Relaxed surfaces of Cu2ZnSiS4 (Pmn21)

Miller indices refer to the conventional cell with roughly a = 7.5 Å, b = 6.4 Å, c = 6.2 Å. A slab's termination, or an adsorbate's site, needn't be the most stable one. Unless it was free, the lattice is the bulk crystal's, which may come from another functional.

A (010) slab with CO added as an adsorbate (1 C, 8 Cu, 1 O, 16 S, 4 Si and 4 Zn atoms), relaxed in RPBE with the first 20 atoms held:
34
Lattice="6.2317 0 0 0 7.4723 0 0 0 25.0548" pbc="T T F"
S 3.859 1.755 5.735
S 3.859 5.717 5.735
Cu 5.998 1.856 6.37
Cu 5.998 5.616 6.37
S 1.009 0 6.755
Si 3.215 0 6.837
Zn 3.257 3.736 6.956
S 0.806 3.736 7.107
S 3.869 0 8.92
Zn 0.036 0 8.954
Si 0.049 3.736 9.15
S 4.107 3.736 9.182
Cu 3.107 1.85 10.133
Cu 3.107 5.622 10.133
S 0.781 1.968 10.192
S 0.781 5.505 10.192
S 3.897 1.769 12.363
Cu 6.223 1.886 12.421
Cu 6.223 5.587 12.421
S 3.897 5.704 12.363
S 0.992 7.471 13.366
Si 3.166 7.469 13.414
S 0.756 3.74 13.621
Zn 3.149 3.745 13.582
S 3.903 7.468 15.467
Zn 0.118 0.016 15.576
Si 0.108 3.761 15.7
S 4.128 3.826 15.76
Cu 2.924 1.945 16.125
S 0.767 2.001 16.778
S 0.775 5.509 16.776
Cu 3.135 5.66 16.891
C 3.676 5.884 18.652
O 3.949 5.946 19.765

A (010) slab (8 Cu, 16 S, 4 Si and 4 Zn atoms), relaxed in RPBE with the first 20 atoms held:
32
Lattice="6.2317 0 0 0 7.4723 0 0 0 25.0548" pbc="T T F"
S 3.859 1.755 5.735
S 3.859 5.717 5.735
Cu 5.998 1.856 6.37
Cu 5.998 5.616 6.37
S 1.009 0 6.755
Si 3.215 0 6.837
Zn 3.257 3.736 6.956
S 0.806 3.736 7.107
S 3.869 0 8.92
Zn 0.036 0 8.954
Si 0.049 3.736 9.15
S 4.107 3.736 9.182
Cu 3.107 1.85 10.133
Cu 3.107 5.622 10.133
S 0.781 1.968 10.192
S 0.781 5.505 10.192
S 3.897 1.769 12.363
Cu 6.223 1.886 12.421
Cu 6.223 5.587 12.421
S 3.897 5.704 12.363
S 0.992 0.001 13.376
Si 3.167 0 13.407
S 0.756 3.735 13.637
Zn 3.154 3.739 13.603
S 3.923 7.47 15.452
Zn 0.141 7.466 15.602
Si 0.1 3.733 15.719
S 4.125 3.737 15.8
Cu 2.884 1.88 16.177
Cu 2.888 5.593 16.2
S 0.744 1.977 16.817
S 0.745 5.487 16.821
